Relaxed point defects in MoWTe4 (Cm)

Each is one defect in a periodic cell, named by the atoms that it adds and removes. Nearby atoms may have rearranged, and its site needn't be the most stable one. Unless it was free, the lattice is the bulk crystal's, which may come from another functional.

Te in place of one Mo atom (Mo8Te37W9, charge +1, atomic moments summing to 0.7 μB), loosely relaxed in r2SCAN+rVV10:
54
Lattice="0 10.6368 0 8.0843 5.3184 -6.0678 -5.4352 5.3184 -12.1657" pbc="T T T"
Mo 2.662 17.485 -18.165
Mo 2.654 14.42 -18.148
Te 2.644 10.645 -17.485
W 2.234 15.956 -15.273
W 2.227 8.839 -15.139
W 2.23 12.453 -15.131
Te 0.295 10.642 -14.445
Te 0.301 14.219 -14.413
Te 0.313 17.709 -14.414
Te 3.878 10.647 -13.902
Te 3.837 14.226 -13.876
Te 3.828 17.704 -13.879
Mo 1.787 10.631 -12.163
Mo 1.766 7.072 -12.113
Mo 1.768 14.219 -12.125
Te -0.148 8.872 -11.417
Te -0.134 12.413 -11.422
Te -0.181 15.962 -11.403
Te 3.412 8.867 -10.875
Te 3.405 12.42 -10.88
Te 3.42 15.965 -10.863
Te -3.64 7.397 -10.764
Te -3.627 10.637 -10.827
Te -3.644 13.893 -10.772
W 1.322 8.838 -9.142
W 1.324 12.441 -9.138
W 1.324 15.95 -9.134
Te 6.614 15.955 -8.521
Te -0.602 7.081 -8.383
Te -0.573 10.639 -8.383
Te -0.606 14.192 -8.387
Te 6.619 8.832 -8.332
Te 6.613 12.426 -8.341
Te 2.954 7.083 -7.86
Te 2.915 10.64 -7.864
Te 2.964 14.197 -7.861
Mo 0.875 7.114 -6.11
Mo 0.854 10.633 -6.057
Mo 0.879 14.143 -6.12
Te -1.106 8.849 -5.412
Te -1.108 12.423 -5.427
Te -1.007 5.309 -5.303
Te 6.075 7.334 -5.265
Te 6.011 10.637 -5.291
Te 6.094 13.935 -5.288
Te 2.546 8.855 -4.888
Te 2.547 12.41 -4.875
Te 2.466 5.313 -4.808
W 0.436 8.803 -3.222
W 0.418 12.443 -3.231
W 0.429 5.318 -2.973
Te 1.933 10.62 -1.918
Te 2.024 3.49 -1.78
Te 2.049 7.128 -1.78

Te in place of one Mo atom (Mo8Te37W9, charge -1, atomic moments summing to 0.9 μB), relaxed in r2SCAN+rVV10:
54
Lattice="0 10.6368 0 8.0843 5.3184 -6.0678 -5.4352 5.3184 -12.1657" pbc="T T T"
Mo 2.642 17.576 -18.168
Mo 2.637 14.339 -18.144
Te 2.571 10.637 -17.593
W 2.21 15.96 -15.217
W 2.205 19.456 -15.155
W 2.21 12.464 -15.144
Te 0.295 10.64 -14.454
Te 0.279 14.212 -14.402
Te 0.286 17.715 -14.397
Te 3.844 10.641 -13.934
Te 3.836 14.218 -13.885
Te 3.826 17.713 -13.887
Mo 1.777 10.626 -12.166
Mo 1.767 7.07 -12.113
Mo 1.77 14.217 -12.125
Te -0.149 8.87 -11.413
Te -0.135 12.413 -11.422
Te -0.176 15.96 -11.398
Te 3.411 8.869 -10.886
Te 3.404 12.413 -10.895
Te 3.433 15.962 -10.872
Te -3.661 7.345 -10.774
Te -3.711 10.645 -10.836
Te -3.654 13.944 -10.782
W 1.33 8.85 -9.14
W 1.331 12.424 -9.142
W 1.339 15.955 -9.145
Te 6.644 15.949 -8.45
Te -0.59 7.083 -8.383
Te -0.579 10.639 -8.387
Te -0.59 14.192 -8.391
Te 6.645 8.829 -8.334
Te 6.634 12.42 -8.347
Te 2.967 7.089 -7.867
Te 2.941 10.64 -7.869
Te 2.969 14.191 -7.871
Mo 0.891 7.092 -6.121
Mo 0.874 10.641 -6.091
Mo 0.89 14.163 -6.127
Te -1.059 8.847 -5.392
Te -1.066 12.424 -5.399
Te -1.016 5.31 -5.327
Te 6.057 10.644 -5.279
Te 6.014 13.956 -5.254
Te 6.01 7.323 -5.236
Te 2.528 8.858 -4.87
Te 2.541 12.416 -4.87
Te 2.498 5.311 -4.816
W 0.452 8.836 -3.168
W 0.45 12.408 -3.183
W 0.441 5.313 -3.029
Te 2.051 10.632 -1.889
Te 2.02 3.507 -1.771
Te 2.037 7.114 -1.774

Te in place of one Mo atom (Mo8Te37W9, charge -3, atomic moments summing to 0.9 μB), relaxed in r2SCAN+rVV10:
54
Lattice="0 10.6368 0 8.0843 5.3184 -6.0678 -5.4352 5.3184 -12.1657" pbc="T T T"
Mo 2.619 14.124 -17.984
Te 2.635 11.298 -17.877
W 2.271 12.535 -15.409
W 2.21 16.025 -15.165
W 2.205 19.293 -15.116
Te 0.429 10.654 -14.516
Te 0.357 14.191 -14.373
Te 0.205 17.687 -14.406
Te 3.774 10.646 -14.041
Te 3.785 14.205 -13.869
Te 3.92 17.684 -13.876
Mo 1.784 17.685 -12.172
Mo 1.806 10.64 -12.132
Mo 1.767 14.196 -12.016
Te -0.106 8.866 -11.448
Te -0.157 12.382 -11.443
Te -0.178 15.965 -11.403
Te 3.41 8.842 -10.899
Te -3.788 10.682 -10.868
Te 3.452 12.388 -10.894
Te 3.44 15.973 -10.859
Te -3.801 14.075 -10.849
Te -3.335 7.453 -10.648
W 1.334 5.339 -9.151
W 1.339 12.38 -9.183
W 1.325 8.812 -9.137
Te 6.641 15.921 -8.462
Te -0.602 7.067 -8.374
Te -0.588 10.613 -8.427
Te 6.563 12.36 -8.368
Te -0.57 14.168 -8.416
Te 6.713 8.752 -8.293
Te 2.974 7.075 -7.859
Te 2.937 10.608 -7.883
Te 2.941 14.171 -7.889
Mo 0.889 7.051 -6.133
Mo 0.855 10.669 -6.128
Mo 0.877 14.129 -6.116
Te -1.04 8.831 -5.384
Te -1.109 12.405 -5.434
Te -1.033 5.279 -5.342
Te 6.14 10.671 -5.277
Te 6.174 14.09 -5.252
Te 5.699 7.401 -5.19
Te 2.451 8.867 -4.86
Te 2.587 12.396 -4.912
Te 2.489 5.275 -4.817
W 0.47 12.32 -3.286
W 0.426 5.325 -3.052
W 0.416 8.753 -3.107
Te 2.07 10.589 -1.93
Te 1.945 3.441 -1.76
Te 2.082 7.055 -1.799
Mo 0.003 7.006 -0.055

W in place of one Te atom (Mo9Te35W10, charge -2), relaxed in r2SCAN+rVV10:
54
Lattice="0 10.6368 0 8.0843 5.3184 -6.0678 -5.4352 5.3184 -12.1657" pbc="T T T"
W 2.156 19.33 -15.362
W 2.29 16.043 -15.197
W 2.403 12.001 -15.026
Te 0.254 17.634 -14.455
Te 0.271 10.49 -14.397
Te 0.523 14.056 -14.43
Te 3.804 14.083 -13.897
Te 3.972 17.784 -13.934
W 3.29 10.089 -13.673
Mo -5.381 8.827 -12.185
Mo 1.839 17.69 -12.227
Mo -5.418 15.883 -12.14
Mo 1.679 10.949 -12.022
Mo 1.777 14.189 -11.984
Te -0.079 8.904 -11.44
Te -0.13 16.02 -11.427
Te -0.322 12.577 -11.346
Te 3.381 8.972 -10.984
Te -3.765 10.593 -10.915
Te -3.785 14.136 -10.924
Te 3.465 16.005 -10.881
Te -3.756 7.002 -10.838
Te 3.489 12.494 -10.819
W 1.361 5.429 -9.161
W 1.344 8.948 -9.121
W 1.315 12.478 -9.145
Te -0.571 7.171 -8.387
Te -0.586 10.696 -8.379
Te 6.638 12.379 -8.387
Te -0.559 14.297 -8.352
Te 6.642 8.847 -8.346
Te 6.642 15.954 -8.34
Te 2.984 7.179 -7.87
Te 2.957 10.723 -7.854
Te 2.935 14.256 -7.871
Mo 0.902 3.599 -6.063
Mo 0.909 7.127 -6.095
Mo 0.893 10.667 -6.089
Te 6.09 14.121 -5.45
Te -1.027 5.358 -5.361
Te -1.023 8.891 -5.343
Te 6.223 10.569 -5.288
Te -1.016 12.445 -5.324
Te 6.251 7.042 -5.202
Te 2.554 5.357 -4.826
Te 2.535 8.898 -4.819
Te 2.531 12.432 -4.82
W 0.472 5.297 -3.084
W 0.458 8.849 -3.072
W 0.469 12.409 -3.05
Te 2.11 3.526 -1.788
Te 2.089 7.072 -1.804
Te 2.07 10.615 -1.767
Mo 0.019 7.045 -0.043

W in place of one Te atom (Mo9Te35W10, charge -1, atomic moments summing to 0.7 μB), relaxed in r2SCAN+rVV10:
54
Lattice="0 10.6368 0 8.0843 5.3184 -6.0678 -5.4352 5.3184 -12.1657" pbc="T T T"
W 2.129 19.292 -15.411
W 2.259 15.942 -15.176
W 2.32 12.181 -15.138
Te 0.347 10.502 -14.39
Te 0.429 14.07 -14.406
Te 0.255 17.614 -14.449
Te 3.937 17.763 -13.959
Te 3.828 14.07 -13.869
W 3.169 10.063 -13.686
Mo -5.43 15.882 -12.157
Mo 1.838 17.73 -12.21
Mo -5.387 8.766 -12.148
Mo 1.646 10.938 -11.976
Mo 1.769 14.205 -12.017
Te -0.111 8.908 -11.419
Te -0.126 16.04 -11.413
Te -0.328 12.597 -11.32
Te 3.432 8.997 -11.004
Te -3.785 10.584 -10.905
Te -3.793 14.134 -10.922
Te 3.462 16.019 -10.892
Te -3.742 6.959 -10.835
Te 3.469 12.504 -10.825
W 1.374 5.428 -9.154
W 1.361 8.967 -9.142
W 1.317 12.499 -9.127
Te -0.547 7.182 -8.376
Te -0.571 10.697 -8.368
Te 6.638 12.371 -8.397
Te 6.651 15.943 -8.371
Te 6.662 8.843 -8.343
Te -0.558 14.309 -8.338
Te 2.997 7.192 -7.879
Te 2.972 10.732 -7.861
Te 2.958 14.266 -7.867
Mo 0.923 3.595 -6.06
Mo 0.935 7.125 -6.087
Mo 0.914 10.677 -6.082
Te 6.072 14.108 -5.478
Te -1 5.357 -5.34
Te -0.996 8.886 -5.341
Te 6.23 10.558 -5.297
Te -1.005 12.449 -5.332
Te 6.212 7.023 -5.245
Te 2.568 5.351 -4.812
Te 2.552 8.898 -4.813
Te 2.555 12.434 -4.815
W 0.491 5.306 -3.059
W 0.474 8.832 -3.059
W 0.484 12.403 -3.06
Te 2.107 3.518 -1.764
Te 2.115 7.069 -1.784
Te 2.074 10.608 -1.769
Mo 0.02 7.044 -0.055

Mo in place of one Te atom (Mo10Te35W9, charge -2), relaxed in r2SCAN+rVV10:
54
Lattice="0 10.6368 0 8.0843 5.3184 -6.0678 -5.4352 5.3184 -12.1657" pbc="T T T"
W 2.131 19.359 -15.417
W 2.247 15.953 -15.198
W 2.27 12.197 -15.143
Te 0.311 10.522 -14.401
Te 0.398 14.095 -14.429
Te 0.274 17.648 -14.449
Te 3.944 17.766 -13.952
Te 3.816 14.069 -13.896
Mo 3.155 9.972 -13.602
Mo -5.405 8.783 -12.15
Mo 1.854 17.756 -12.189
Mo 1.762 14.195 -12.054
Mo 1.638 10.908 -12.005
Te -0.126 8.906 -11.425
Te -0.116 16.042 -11.432
Te -0.334 12.591 -11.339
Te 3.496 8.976 -10.956
Te -3.792 10.595 -10.912
Te 3.453 12.486 -10.851
Te -3.798 14.15 -10.929
Te 3.447 16 -10.9
Te -3.775 6.96 -10.827
W 1.363 5.396 -9.159
W 1.337 8.978 -9.151
W 1.304 12.499 -9.132
Te -0.554 7.171 -8.389
Te -0.591 10.701 -8.382
Te 6.625 12.378 -8.404
Te 6.628 15.951 -8.374
Te 6.642 8.854 -8.342
Te -0.581 14.299 -8.349
Te 2.963 7.189 -7.887
Te 2.953 10.731 -7.867
Te 2.955 14.253 -7.872
Mo 0.91 3.593 -6.078
Mo 0.908 7.136 -6.083
Mo 0.888 10.676 -6.093
Mo 8.063 15.886 -6.06
Te 6.049 14.115 -5.478
Te -1.03 8.894 -5.358
Te -1.016 5.353 -5.347
Te 6.186 7.038 -5.251
Te 6.21 10.57 -5.302
Te -1.026 12.457 -5.343
Te 2.551 5.355 -4.82
Te 2.537 8.906 -4.827
Te 2.532 12.433 -4.821
W 0.478 5.306 -3.059
W 0.45 8.844 -3.086
W 0.459 12.414 -3.066
Te 2.092 3.519 -1.764
Te 2.094 7.084 -1.797
Te 2.043 10.616 -1.777
Mo 0.005 7.051 -0.058

Mo in place of one Te atom (Mo10Te35W9, charge +1, atomic moments summing to 0.8 μB), loosely relaxed in r2SCAN+rVV10:
54
Lattice="0 10.6368 0 8.0843 5.3184 -6.0678 -5.4352 5.3184 -12.1657" pbc="T T T"
Mo 2.663 14.165 -18.191
W 2.215 15.952 -15.221
W 2.194 8.987 -15.115
W 2.205 12.234 -15.107
Te 0.094 10.629 -14.476
Te 0.33 14.173 -14.424
Te 0.304 17.719 -14.436
Mo 3.692 10.612 -13.909
Te 3.812 14.131 -13.921
Te 3.839 17.76 -13.935
Mo 1.787 10.663 -12.337
Mo 1.775 17.687 -12.154
Mo -5.415 12.385 -12.123
Mo 1.774 14.227 -12.12
Te -0.128 8.85 -11.423
Te -0.144 12.435 -11.408
Te -0.173 15.968 -11.387
Te 3.401 8.893 -10.977
Te 3.409 12.402 -10.959
Te -3.767 10.617 -10.885
Te 3.459 15.971 -10.892
Te -3.811 7.026 -10.827
Te -3.807 14.213 -10.82
W 1.37 15.967 -9.153
W 1.35 8.885 -9.142
W 1.344 12.396 -9.139
Te -0.551 7.085 -8.356
Te -0.573 10.638 -8.373
Te -0.546 14.204 -8.354
Te 6.624 15.943 -8.368
Te 6.655 8.848 -8.349
Te 6.653 12.409 -8.345
Te 2.98 7.111 -7.869
Te 2.99 10.645 -7.873
Te 2.974 14.179 -7.872
Mo 0.926 7.086 -6.072
Mo 0.922 10.635 -6.096
Mo 0.924 14.185 -6.068
Te -1.004 5.318 -5.337
Te 6.173 7.059 -5.315
Te -0.997 8.863 -5.33
Te 6.172 10.621 -5.316
Te -0.998 12.407 -5.329
Te 6.174 14.179 -5.314
Te 2.554 5.319 -4.808
Te 2.552 8.871 -4.81
Te 2.552 12.404 -4.81
W 0.479 5.313 -3.049
W 0.477 8.871 -3.044
W 0.476 12.379 -3.043
Te 2.075 3.524 -1.751
Te 2.114 10.626 -1.764
Te 2.079 7.096 -1.749
Mo 0.023 10.621 -0.021

Mo in place of one Te atom (Mo10Te35W9, charge -1, atomic moments summing to 0.8 μB), relaxed in r2SCAN+rVV10:
54
Lattice="0 10.6368 0 8.0843 5.3184 -6.0678 -5.4352 5.3184 -12.1657" pbc="T T T"
W 2.131 19.33 -15.435
W 2.242 15.94 -15.184
W 2.275 12.214 -15.15
Te 0.263 17.641 -14.453
Te 0.346 10.513 -14.394
Te 0.392 14.089 -14.424
Te 3.914 17.767 -13.972
Te 3.821 14.07 -13.888
Mo 3.175 10.037 -13.65
Mo -5.406 8.777 -12.158
Mo 1.836 17.748 -12.199
Mo 1.76 14.197 -12.052
Mo 1.639 10.917 -11.978
Te -0.131 8.904 -11.422
Te -0.126 16.039 -11.424
Te -0.333 12.59 -11.338
Te 3.431 8.988 -10.975
Te -3.801 10.592 -10.912
Te -3.791 14.148 -10.934
Te 3.444 16.008 -10.9
Te -3.775 6.963 -10.835
Te 3.455 12.501 -10.841
W 1.36 5.413 -9.153
W 1.346 8.963 -9.149
W 1.302 12.504 -9.136
Te -0.558 7.174 -8.381
Te -0.584 10.698 -8.376
Te 6.625 12.377 -8.401
Te 6.633 15.948 -8.378
Te 6.638 8.849 -8.347
Te -0.579 14.304 -8.346
Te 2.979 7.185 -7.88
Te 2.951 10.733 -7.867
Te 2.95 14.259 -7.872
Mo 0.909 3.593 -6.072
Mo 0.918 7.129 -6.089
Mo 0.896 10.673 -6.087
Mo 8.066 15.88 -6.062
Te 6.049 14.112 -5.481
Te -1.013 5.357 -5.348
Te 6.189 7.033 -5.255
Te -1.017 8.887 -5.35
Te 6.213 10.569 -5.304
Te -1.02 12.451 -5.339
Te 2.55 5.351 -4.816
Te 2.54 8.901 -4.82
Te 2.535 12.433 -4.819
W 0.472 5.303 -3.063
W 0.457 8.84 -3.073
W 0.464 12.412 -3.063
Te 2.092 3.521 -1.766
Te 2.094 7.075 -1.794
Te 2.052 10.616 -1.774
Mo 0.004 7.058 -0.054

One W vacancy (Mo20Te80W19, charge -5, atomic moments summing to 0.6 μB), loosely relaxed in r2SCAN+rVV10:
119
Lattice="-14.4025 0 -0.02 -5.4352 8.864 -12.1657 -5.4352 -8.864 -12.1657" pbc="T T T"
Mo -10.856 0.003 -24.277
Te -19.883 -0.037 -23.572
Te -16.422 -0.029 -23.107
W -11.308 -1.76 -21.269
W -11.305 1.772 -21.267
Te -20.21 -1.687 -20.523
Te -13.238 0.007 -20.505
Te -20.33 1.775 -20.453
Te -16.995 -1.724 -20.044
Te -9.679 0.004 -19.983
Te -16.924 1.777 -19.963
Mo -11.745 -3.539 -18.231
Mo -11.756 0.004 -18.215
Mo -11.752 3.54 -18.237
Mo -18.926 -1.878 -18.101
Mo -18.924 1.893 -18.097
Te -20.893 -3.574 -17.469
Te -13.677 -1.776 -17.461
Te -20.804 0.008 -17.508
Te -13.68 1.779 -17.458
Te -20.881 3.593 -17.442
Te -10.102 -5.314 -16.975
Te -17.296 0.007 -16.99
Te -10.117 1.774 -16.95
Te -10.099 5.31 -16.993
Te -17.237 -3.594 -16.932
Te -10.121 -1.77 -16.946
Te -17.251 3.607 -16.91
W -12.174 -5.35 -15.227
W -19.357 -3.596 -15.213
W -12.188 -1.775 -15.18
W -19.351 0.009 -15.216
W -12.181 1.774 -15.184
W -19.362 3.607 -15.18
W -12.167 5.35 -15.247
Te -14.113 -7.106 -14.467
Te -14.122 7.097 -14.491
Te -6.891 -5.32 -14.404
Te -14.082 -3.572 -14.407
Te -6.853 -1.778 -14.444
Te -14.096 0.003 -14.398
Te -6.861 1.786 -14.436
Te -14.075 3.573 -14.417
Te -6.892 5.337 -14.391
Te -10.503 -7.1 -13.962
Te -10.482 7.089 -13.989
Te -17.732 -5.332 -13.9
Te -10.572 -3.567 -13.908
Te -17.749 -1.783 -13.944
Te -10.568 -0.002 -13.895
Te -17.744 1.789 -13.934
Te -10.563 3.565 -13.92
Te -17.731 5.348 -13.887
Mo -12.58 -7.086 -12.27
Mo -12.566 7.06 -12.32
Mo -19.806 -1.78 -12.152
Mo -19.809 -5.335 -12.139
Mo -12.618 -3.574 -12.113
Mo -12.623 -0.004 -12.107
Mo -19.807 1.782 -12.15
Mo -12.609 3.562 -12.127
Mo -19.809 5.344 -12.128
Te -7.353 -7.091 -11.38
Te -7.331 -3.552 -11.394
Te -14.533 -1.796 -11.353
Te -7.327 0.001 -11.409
Te -14.527 1.797 -11.353
Te -7.33 3.556 -11.391
Te -14.483 5.374 -11.353
Te -7.358 7.103 -11.379
Te -14.501 -5.392 -11.341
Te -18.174 -7.103 -10.861
Te -18.177 -3.556 -10.884
Te -18.176 0.001 -10.897
Te -18.179 3.558 -10.88
Te -11.011 5.36 -10.852
Te -18.173 7.112 -10.857
Te -11.016 -5.377 -10.838
Te -11.001 -1.792 -10.843
Te -11.003 1.787 -10.84
W -5.859 -3.55 -9.111
W -13.065 -1.778 -9.053
W -5.854 0.005 -9.123
W -5.858 3.554 -9.108
W -13.056 -5.208 -9.041
W -13.066 1.804 -9.041
W -13.045 5.159 -9.044
Te -7.796 -5.318 -8.355
Te -7.779 -1.77 -8.373
Te -7.78 1.777 -8.371
Te -15.011 -3.528 -8.304
Te -14.977 0.008 -8.318
Te -15.038 3.541 -8.309
Te -7.791 5.326 -8.349
Te -4.228 -1.772 -7.854
Te -4.237 -5.326 -7.831
Te -11.396 -3.519 -7.785
Te -11.44 0.007 -7.808
Te -4.227 1.777 -7.85
Te -11.362 3.518 -7.773
Te -4.237 5.337 -7.832
Mo -6.298 -1.787 -6.099
Mo -6.298 1.789 -6.096
Mo -13.49 3.557 -6.056
Mo -13.494 -3.535 -6.033
Mo -13.504 0.004 -6.031
Te -8.232 -3.541 -5.334
Te -15.418 -1.765 -5.279
Te -8.203 0.002 -5.328
Te -15.41 1.782 -5.284
Te -8.228 3.543 -5.321
Te -11.871 -1.757 -4.767
Te -4.681 0.001 -4.825
Te -11.878 1.774 -4.773
W -13.939 -1.761 -2.994
W -6.733 -0.007 -3.036
W -13.94 1.774 -2.995
Te -1.461 0.006 -2.236
Te -12.304 0.007 -1.729

One Mo vacancy (Mo19Te80W20, charge -3, atomic moments summing to 0.9 μB), loosely relaxed in r2SCAN+rVV10:
119
Lattice="-14.4025 0 -0.02 -5.4352 8.864 -12.1657 -5.4352 -8.864 -12.1657" pbc="T T T"
Te -20.022 -0.004 -23.562
Te -16.449 -0.001 -23.03
W -18.535 0.005 -21.282
W -11.312 -1.825 -21.066
W -11.313 1.784 -21.092
Te -20.451 -1.771 -20.518
Te -13.235 -0.015 -20.464
Te -20.452 1.782 -20.516
Te -16.909 -1.764 -20.002
Te -16.91 1.772 -19.994
Te -9.648 -0.01 -19.931
Mo -11.739 -3.612 -18.195
Mo -18.971 -1.759 -18.228
Mo -11.737 -0.005 -18.203
Mo -18.975 1.795 -18.222
Mo -11.741 3.59 -18.228
Te -20.876 -3.549 -17.475
Te -13.649 -1.793 -17.462
Te -13.65 1.785 -17.469
Te -20.884 3.582 -17.456
Te -20.888 0.016 -17.449
Te -17.337 -3.541 -16.975
Te -17.339 3.57 -16.95
Te -10.1 -5.352 -16.916
Te -10.121 -1.797 -16.938
Te -17.349 0.017 -16.948
Te -10.125 1.791 -16.945
Te -10.106 5.329 -16.935
W -12.19 -5.338 -15.175
W -19.394 -3.543 -15.199
W -12.189 -1.782 -15.174
W -19.406 0.027 -15.168
W -12.19 1.782 -15.177
W -19.4 3.578 -15.183
W -12.189 5.33 -15.186
Te -14.125 -7.102 -14.429
Te -6.898 -5.326 -14.42
Te -14.112 -3.556 -14.431
Te -6.902 -1.771 -14.392
Te -14.11 0 -14.442
Te -6.91 1.815 -14.385
Te -14.112 3.557 -14.433
Te -6.846 5.429 -14.36
Te -14.122 7.095 -14.432
Te -10.564 -7.107 -13.896
Te -17.764 -5.324 -13.943
Te -10.564 -3.56 -13.907
Te -17.788 -1.766 -13.909
Te -10.559 0.001 -13.921
Te -17.782 1.811 -13.901
Te -10.562 3.559 -13.913
Te -17.841 5.427 -13.897
Te -10.561 7.099 -13.901
Mo -19.818 -5.216 -12.152
Mo -12.632 0 -12.16
Mo -12.649 -7.104 -12.14
Mo -12.637 -3.559 -12.143
Mo -5.438 -1.793 -12.083
Mo -5.439 1.792 -12.084
Mo -12.635 3.559 -12.147
Mo -12.646 7.097 -12.141
Mo -5.44 5.197 -11.992
Te -7.068 -7.285 -11.392
Te -14.573 -5.329 -11.397
Te -7.389 -3.573 -11.369
Te -14.558 -1.775 -11.415
Te -7.354 -0.005 -11.371
Te -14.558 1.776 -11.42
Te -14.576 5.326 -11.407
Te -7.416 3.528 -11.328
Te -7.189 7.168 -11.295
Te -18.415 -7.271 -10.96
Te -11.004 -5.339 -10.878
Te -18.158 -3.559 -10.856
Te -11 -1.778 -10.893
Te -18.205 -0.006 -10.876
Te -11 1.775 -10.895
Te -10.999 5.335 -10.88
Te -18.146 3.515 -10.82
Te -18.334 7.144 -10.83
W -13.077 1.79 -9.15
W -13.086 -5.323 -9.125
W -5.866 -3.59 -9.113
W -13.076 -1.779 -9.144
W -5.874 -0.007 -9.1
W -5.868 3.539 -9.086
W -13.087 5.33 -9.137
Te -15 -3.544 -8.374
Te -14.986 0.007 -8.392
Te -15.005 3.556 -8.391
Te -7.819 -5.321 -8.339
Te -7.77 -1.797 -8.335
Te -7.78 1.761 -8.31
Te -7.816 5.282 -8.3
Te -11.453 -3.552 -7.86
Te -11.456 0.007 -7.881
Te -11.445 3.561 -7.877
Te -4.203 -5.308 -7.809
Te -4.271 -1.792 -7.825
Te -4.263 1.753 -7.803
Te -4.208 5.263 -7.77
Mo -13.519 -3.526 -6.097
Mo -13.514 0.004 -6.107
Mo -13.516 3.549 -6.129
Mo -6.32 -1.774 -6.022
Mo -6.317 1.75 -6.008
Te -15.477 -1.755 -5.397
Te -15.458 1.79 -5.393
Te -8.244 -3.543 -5.295
Te -8.252 -0.01 -5.292
Te -8.244 3.523 -5.281
Te -11.832 -1.759 -4.871
Te -11.848 1.794 -4.877
Te -4.666 -0.017 -4.764
W -13.936 -1.691 -3.209
W -13.933 1.847 -3.185
W -6.759 -0.004 -3.021
Te -1.421 0.06 -2.343
Te -12.355 0.058 -1.868
